Relaxed structures from a DFT study of interstitial O near the interface of amorphous HfO2 on amorphous In3GaZn2O8

They can include metastable forms and reference structures, such as a clean host or a free molecule. Learned potentials proposed many of the starting structures, and made any amorphous part.

A periodic cell (Ga20Hf80In60O321Zn40, charge +2), relaxed in HSE06:
521
Lattice="11 11 0 -11 11 0 0 0 26.6804" pbc="T T T"
In 1.736 9.248 0.28
O 4.371 16.742 0.284
In 1.741 20.219 0.278
O 4.383 5.796 0.355
O -5.951 11.005 0.527
O 5.087 11.022 0.529
O -7.483 8.264 0.69
O 3.5 8.294 0.725
Ga 0.83 15.062 0.748
Ga 0.839 4.073 0.77
O -0.483 5.391 0.912
In -1.347 12.8 0.942
O -0.491 16.374 0.922
In -1.372 1.825 0.967
O 0.425 7.78 1.111
Zn -5.947 12.85 1.122
Zn 5.104 12.89 1.11
O 0.446 18.747 1.11
O -3.954 5.298 1.4
Zn -4.086 7.4 1.394
Zn 6.922 7.376 1.444
O -3.552 9.661 1.423
O -3.942 16.298 1.426
O -2.131 7.351 1.511
O 7.444 9.692 1.494
O -2.122 18.355 1.58
In -1.369 9.387 1.786
In -1.383 20.398 1.806
O 0.609 2.584 1.922
O 0.718 10.206 1.911
In 1.914 11.941 1.942
O 0.603 13.574 1.9
O 0.707 21.18 1.906
O 1.947 5.071 1.974
In -6.155 9.511 1.967
In 4.871 9.521 1.972
In -9.114 11.923 1.976
O 1.96 16.044 1.956
In 3.673 6.53 2.124
In 3.682 17.501 2.065
In -2.093 5.28 2.342
Zn -3.779 11.383 2.295
Ga 0.746 6.468 2.411
Zn 7.232 11.403 2.38
O 3.579 13.15 2.427
Zn -5.076 15.111 2.386
In -2.088 16.26 2.362
Ga 0.759 17.438 2.407
O -1.759 11.396 2.468
O 9.254 11.415 2.498
O -7.445 13.132 2.45
O -4.54 13.262 2.493
O 6.464 13.285 2.522
Zn 5.981 15.14 2.473
O -5.605 7.614 2.724
O -1.817 3.218 2.765
O 5.394 7.627 2.775
O -1.816 14.198 2.78
O -7.886 10.387 2.933
O 3.121 10.407 2.939
O 2.153 18.343 3.249
Zn 3.034 3.811 3.276
O 2.131 7.364 3.276
Zn 3.037 14.813 3.275
O 4.62 5.025 3.434
O 4.617 16.038 3.432
O -5.226 10.689 3.547
O -0.515 6.003 3.65
O 5.766 10.696 3.582
In 1.553 9.251 3.74
O -0.479 16.953 3.662
In 1.533 20.221 3.705
Zn 4.217 11.854 3.847
O -0.73 9.102 3.888
Zn -6.786 11.826 3.857
O -0.745 20.087 3.892
In 0.007 3.332 4.003
Zn -3.238 13.425 3.954
Zn 7.797 13.454 3.981
In 0.001 14.369 4.005
O -3.117 5.625 4.221
O -3.08 16.637 4.246
O 0.666 1.262 4.303
O 0.658 12.298 4.314
In -1.052 11.122 4.52
In 9.938 11.105 4.538
In -5.248 6.586 4.65
In 5.766 6.567 4.667
In -1.773 7.398 4.677
In -1.766 18.379 4.677
O 1.846 3.985 4.755
O 1.858 14.975 4.766
O -3.733 8.097 4.851
O 7.27 8.086 4.904
O -2.988 11.663 4.933
O 8.002 11.677 4.942
In -4.374 9.932 5.331
In 6.618 9.922 5.355
O -7.535 12.308 5.511
O 3.459 12.321 5.501
O -1.214 3.664 5.627
O 3.837 6.885 5.729
O -9.165 9.28 5.749
O -3.921 14.078 5.669
O 7.051 14.105 5.674
O -1.186 14.689 5.659
O 3.819 17.903 5.676
Ga -2.922 4.665 5.841
O 1.852 9.207 5.803
Ga -2.903 15.643 5.847
In 2.594 5.236 6.226
In 2.583 16.267 6.221
O -4.691 5.526 6.344
O -6.268 9.7 6.328
In -9.479 12.111 6.255
In 1.517 12.194 6.263
O -4.687 16.471 6.332
O 4.727 9.704 6.369
Ga -7.658 8.462 6.525
O -0.333 11.038 6.537
O 10.642 11.015 6.534
O -1.131 7.941 6.558
Ga 3.37 8.434 6.596
O -1.097 18.911 6.553
Ga -6.753 11.395 6.919
Ga 4.245 11.416 6.907
In -3.372 12.418 6.938
In 7.6 12.44 6.942
Zn -5.499 14.57 6.85
Zn 5.499 14.61 6.87
Zn 0.291 9.175 6.981
Zn 0.314 20.157 6.987
O -3.555 10.356 7.203
O 7.425 10.38 7.223
O -2.187 5.318 7.426
O -5.431 12.554 7.396
O 5.548 12.586 7.412
O 3.821 4.21 7.482
O 1 5.505 7.471
O 3.818 15.258 7.489
O -2.214 16.317 7.459
O 1.012 16.505 7.498
In -0.454 3.958 7.659
In -0.448 14.98 7.683
O 0.827 2.244 7.906
Ga -1.879 7.047 7.935
O -8.281 11.273 7.909
O 2.72 11.327 7.903
O 0.838 13.272 7.945
Ga -1.858 18.052 7.944
O -1.952 2.307 8.072
O -1.932 13.293 8.077
Zn -4.558 17.007 8.144
Zn -4.645 6.068 8.162
O 2.805 19.099 8.256
O 2.923 8.089 8.393
In -0.698 11.569 8.577
In 10.269 11.568 8.562
O -3.481 7.559 8.744
O 7.532 7.567 8.735
O -4.662 15.036 8.797
O 6.33 15.098 8.804
O 0.501 9.743 8.884
O 0.453 20.756 8.875
Zn 1.396 6.679 8.982
Zn 1.462 17.71 8.994
In -3.964 9.676 9.093
In 7.015 9.669 9.103
O -0.626 7.017 9.287
Zn -8.89 12.929 9.343
O -0.603 18.011 9.298
Zn -5.574 12.313 9.41
Zn 5.402 12.345 9.427
Zn 2.103 13.012 9.405
In 4.318 4.427 9.519
In -8.396 9.781 9.524
In 2.613 9.895 9.501
In 4.303 15.486 9.522
O -5.99 10.381 9.572
O 4.992 10.412 9.599
O 5.301 6.379 9.744
O -1.946 10.028 9.73
O -3.708 12.2 9.742
In -3.001 3.352 9.764
O -0.997 4.237 9.786
O -5.747 6.433 9.824
O 9.011 10.047 9.753
O 7.266 12.26 9.764
In -2.992 14.316 9.758
O -1.001 15.226 9.802
O -7.026 13.43 9.876
O 3.98 13.492 9.93
O 2.664 5.622 10.206
Ga -0.506 8.781 10.272
O 2.66 16.641 10.274
Ga -0.527 19.79 10.253
O -0.612 1.216 10.501
O -0.582 12.201 10.525
In 3.736 7.315 10.71
O 1.292 7.925 10.741
O -8.713 11.443 10.727
O 1.322 19.021 10.719
Ga -1.232 5.898 10.783
O 2.299 11.496 10.767
Ga -1.244 16.894 10.778
In 6.951 7.047 11.004
In -4.018 7.057 10.986
In 3.753 18.194 11.122
O 1.627 2.962 11.165
O -3.021 5.266 11.185
O -4.339 9.087 11.171
O 6.616 9.077 11.172
O 1.627 13.986 11.204
O -3.04 16.261 11.168
O -1.858 7.652 11.34
In -2.465 11.55 11.266
In 8.508 11.585 11.276
O -1.888 18.646 11.309
O -7.436 9.156 11.535
O 3.52 9.152 11.499
Ga -5.84 10.132 11.531
In -0.407 3.035 11.587
Ga 5.126 10.131 11.57
In -0.412 14.033 11.599
O -2.504 2.711 11.794
Zn -10.294 11.353 11.78
O -2.512 13.689 11.783
Zn 0.735 11.369 11.858
In -7.469 12.915 11.903
In 3.548 12.939 11.963
O 4.012 4.051 12.097
In 2.02 4.789 12.071
O -0.215 9.665 12.074
In 2.025 15.786 12.137
O -0.254 20.668 12.058
O -0.146 5.227 12.158
O -5.582 11.912 12.201
O 4.027 15.057 12.228
O -0.151 16.241 12.164
O 5.415 11.901 12.258
O -5.633 6.767 12.545
O 5.207 6.805 12.452
In 1.276 8.282 12.789
In 1.268 19.321 12.781
Zn -2.935 4.228 12.931
Zn -2.996 15.208 12.9
O -0.218 1.467 13.118
In -1.913 8.767 13.11
O -2.91 10.712 13.076
O 8.099 10.725 13.103
In -1.945 19.762 13.063
Ga 4.919 5.147 13.214
O -0.197 12.511 13.157
O 2.548 17.592 13.213
Ga 4.979 16.129 13.325
O 2.177 6.435 13.427
O -8.37 11.971 13.546
O -5.781 9.886 13.625
O 5.157 9.863 13.643
O 2.612 12.024 13.605
O -4.643 15.213 13.809
O 1.182 3.841 13.919
O -0.374 7.511 13.936
O 6.451 15.237 13.912
O -0.363 18.502 13.851
O 7.623 7.718 14.047
Zn 5.746 8.027 13.951
Zn -5.134 8.074 13.975
O 1.181 14.926 13.958
O -3.295 7.692 14.138
Hf 6.309 11.438 14.228
Hf -4.679 11.492 14.165
Hf 0.05 5.596 14.349
Zn -7.617 10.323 14.312
O -1.69 4.507 14.414
Zn 3.334 10.359 14.362
O -1.829 15.594 14.404
Hf -0.067 16.588 14.352
Hf 1.169 1.949 14.602
O 2.203 8.777 14.622
Zn 9.696 11.631 14.599
O 2.178 19.788 14.631
Zn -1.282 11.733 14.675
Hf 1.141 13.027 14.694
O 4.26 5.353 14.957
O -5.823 13.029 15.067
O 4.355 16.373 15.08
O 5.261 13.012 15.151
O -10.599 10.901 15.331
Hf 3.074 18.021 15.333
Hf 3.016 6.981 15.363
O 0.413 10.956 15.39
O -3.005 11.553 15.413
O 7.994 11.572 15.444
O -6.201 8.086 15.62
Zn -2.773 17.769 15.56
O -0.581 2.338 15.65
Zn -2.717 6.79 15.692
O 4.794 7.984 15.68
O -0.602 13.448 15.673
Hf -5.258 14.997 15.762
O 1.441 16.921 15.814
O 1.446 5.777 15.935
Hf 5.838 14.965 15.85
O -5.272 10.845 16.082
O 5.729 10.754 16.128
O -8.613 13.35 16.188
O 2.449 13.422 16.219
O -1.043 16.998 16.223
O -1.067 5.908 16.335
O -7.935 10.735 16.264
O 3.032 10.746 16.32
Hf -1.615 3.769 16.357
O -3.576 13.924 16.401
Hf -1.766 14.904 16.42
O -4.127 16.542 16.395
O 7.527 13.941 16.495
O -3.985 5.474 16.636
Hf 1.273 9.746 16.692
Hf -9.686 9.764 16.656
Hf 4.269 12.245 16.82
Hf -6.754 12.302 16.773
O -3.528 8.111 17.03
O 7.6 8.014 17.053
Hf -5.368 9.133 17.131
O 2.291 7.838 17.198
Hf 5.748 8.961 17.17
O 2.349 18.888 17.227
Hf -3.276 12.054 17.322
O -6.533 14.525 17.293
O -0.347 8.32 17.395
Hf 7.775 12.024 17.369
O 4.61 14.482 17.382
O -0.29 19.346 17.386
O 0.124 15.173 17.576
Hf 0.58 17.466 17.613
O 0.051 4.121 17.65
Hf 0.574 6.498 17.656
O -1.588 10.737 17.725
O 9.432 10.8 17.719
Hf 2.052 3.382 17.838
Hf 2.012 14.386 17.892
O -6.019 7.456 18.247
O -5.156 12.408 18.212
O -1.778 13.177 18.218
O -2.367 15.741 18.195
O -1.779 2.265 18.282
O 5.892 12.31 18.277
Hf -3.927 17.07 18.349
Hf -4.413 6.313 18.398
O 5.289 7.424 18.442
Hf -2.178 8.92 18.364
O -3.922 10.225 18.445
Hf -2.017 19.878 18.362
O -6.614 10.001 18.535
O 7.182 10.101 18.507
O -9.753 10.737 18.466
O 1.207 10.7 18.482
O 4.473 9.915 18.559
O 3.319 12.907 18.662
O -7.683 12.958 18.658
O 2.151 16.25 18.698
O 2.168 5.18 18.751
O 0.866 13.205 19.102
O 0.916 2.208 19.151
Hf -0.553 11.696 19.199
Hf -0.515 0.593 19.26
O -2.553 6.873 19.301
O -5.029 15.823 19.29
Hf -7.526 8.26 19.422
Hf -5.818 14.047 19.421
Hf 5.193 13.991 19.448
Hf -0.951 14.772 19.422
O 5.974 15.825 19.374
O -0.269 5.863 19.532
Hf 3.724 8.185 19.526
O -0.33 16.925 19.508
O -2.663 18.258 19.499
Hf -0.716 3.65 19.561
O -3.602 7.842 19.617
O 1.45 18.795 19.776
O 1.618 7.744 19.853
Hf 5.893 10.75 20.031
O -1.007 20.566 20.012
O -0.879 8.8 20.078
Hf -5.164 10.769 20.056
Hf -8.529 11.745 20.09
Hf 2.455 11.695 20.077
O -1.808 9.898 20.32
O -4.208 13.403 20.433
O -2.302 4.495 20.486
O 6.809 13.426 20.466
Hf 1.517 16.825 20.631
O 3.613 17.629 20.632
Hf 1.647 5.803 20.674
O 3.717 6.538 20.706
O -6.54 12.094 20.705
O 4.494 12.082 20.701
O -1.2 13.025 20.688
O -2.32 15.554 20.711
O -1.142 1.971 20.753
O -5.994 9.056 20.843
O -8.331 9.783 20.769
O 2.763 9.792 20.836
O 5.103 9.041 20.931
O 0.55 11.141 20.936
O -10.375 11.226 21.024
O 0.475 15.039 21.034
O 4.242 14.71 21.119
O 0.502 4.026 21.158
Hf -1.557 6.264 21.202
O -6.671 14.708 21.186
Hf -1.706 17.383 21.156
Hf 0.678 20.121 21.241
Hf 0.84 9.067 21.324
O 7.294 10.655 21.406
O -3.933 10.69 21.571
O 2.258 12.904 21.71
O -8.71 12.956 21.751
Hf -3.445 3.485 21.925
Hf -3.508 14.434 21.928
O 0.107 18.011 21.892
O 0.227 6.916 21.957
O -2.815 7.559 22.04
Hf 0.278 13.184 22.09
O -2.973 18.637 22.104
Hf 0.321 2.11 22.188
Hf 4.408 16.517 22.192
O -4.553 5.196 22.33
Hf 4.463 5.482 22.307
O -4.525 16.175 22.409
Hf -2.733 9.531 22.54
O 2.277 16.66 22.513
O 2.347 5.608 22.573
Hf -7.088 9.153 22.598
Hf 4.154 13.176 22.638
Hf 3.985 9.169 22.674
Hf 8.206 9.545 22.687
Hf -6.842 13.155 22.682
O -0.682 9.375 22.795
O 1.977 19.573 22.829
O -0.776 20.419 22.819
O 2.072 8.531 22.886
O -2.08 5.251 22.959
O -6.804 11.049 23.115
O 4.238 11.081 23.132
O -2.073 16.42 23.073
O -6.17 7.375 23.229
O -4.781 13.335 23.215
O 6.226 13.382 23.189
O -2.068 13.625 23.216
O -2.065 2.605 23.264
O 4.887 7.388 23.299
O 4.069 15.074 23.602
Hf -3.684 6.574 23.746
O 0.595 11.694 23.698
O -6.902 15.026 23.693
O 0.622 0.666 23.761
O 0.437 14.273 23.809
Hf -3.7 17.588 23.815
Hf 1.365 17.869 23.826
O 0.464 3.237 23.878
Hf 1.409 6.823 23.863
O -3.631 8.622 24.162
O -2.341 10.892 24.162
O 7.317 8.653 24.294
O 8.635 10.927 24.257
Hf -1.278 15.238 24.542
Hf -1.262 4.209 24.581
Hf -3.423 12.668 24.616
Hf 7.544 12.716 24.645
O -7.768 12.816 24.595
O 3.219 12.868 24.551
Hf -0.467 10.23 24.676
Hf -0.486 21.244 24.734
O -7.209 9.189 24.824
O 0 5.871 24.928
O 3.837 9.234 24.865
O -4.84 11.183 24.929
O 6.159 11.213 24.93
O -0.029 16.909 24.931
O -5.177 5.817 24.961
O 5.795 5.806 25.018
O 2.844 17.297 25.015
O 2.881 6.296 25.07
O 0.633 8.486 25.241
Hf 1.17 12.903 25.248
O 0.603 19.506 25.247
Hf 1.201 1.887 25.317
Hf -6.85 11.103 25.271
Hf 4.158 11.166 25.282
O -2.484 6.197 25.361
O -2.968 14.488 25.416
O -2.963 3.515 25.46
O -2.547 17.209 25.488
Hf -6.467 7.374 25.557
Hf 4.55 7.405 25.624
Hf 3.839 15.311 25.573
Hf 3.873 4.348 25.654
Hf -3.66 9.872 26.023
Hf 7.311 9.929 26.105
O -0.138 0.565 26.227
O -0.406 3.116 26.227
O -1.669 9.137 26.176
O -0.117 11.55 26.179
O -0.41 14.109 26.192
O -1.688 20.154 26.237
O 2.179 3.512 26.307
Zn -4.27 4.66 26.293
Hf -0.933 7.107 26.349
O 2.154 14.516 26.264
Zn -4.196 15.669 26.304
O 5.268 14.151 26.35
Hf -0.949 18.104 26.379
O -4.892 8.278 26.479
O -8.607 11.27 26.516
O 2.408 11.306 26.507
O -5.723 14.221 26.49
O 6.088 8.31 26.588
O -2.988 11.938 26.557
O 7.97 11.982 26.609
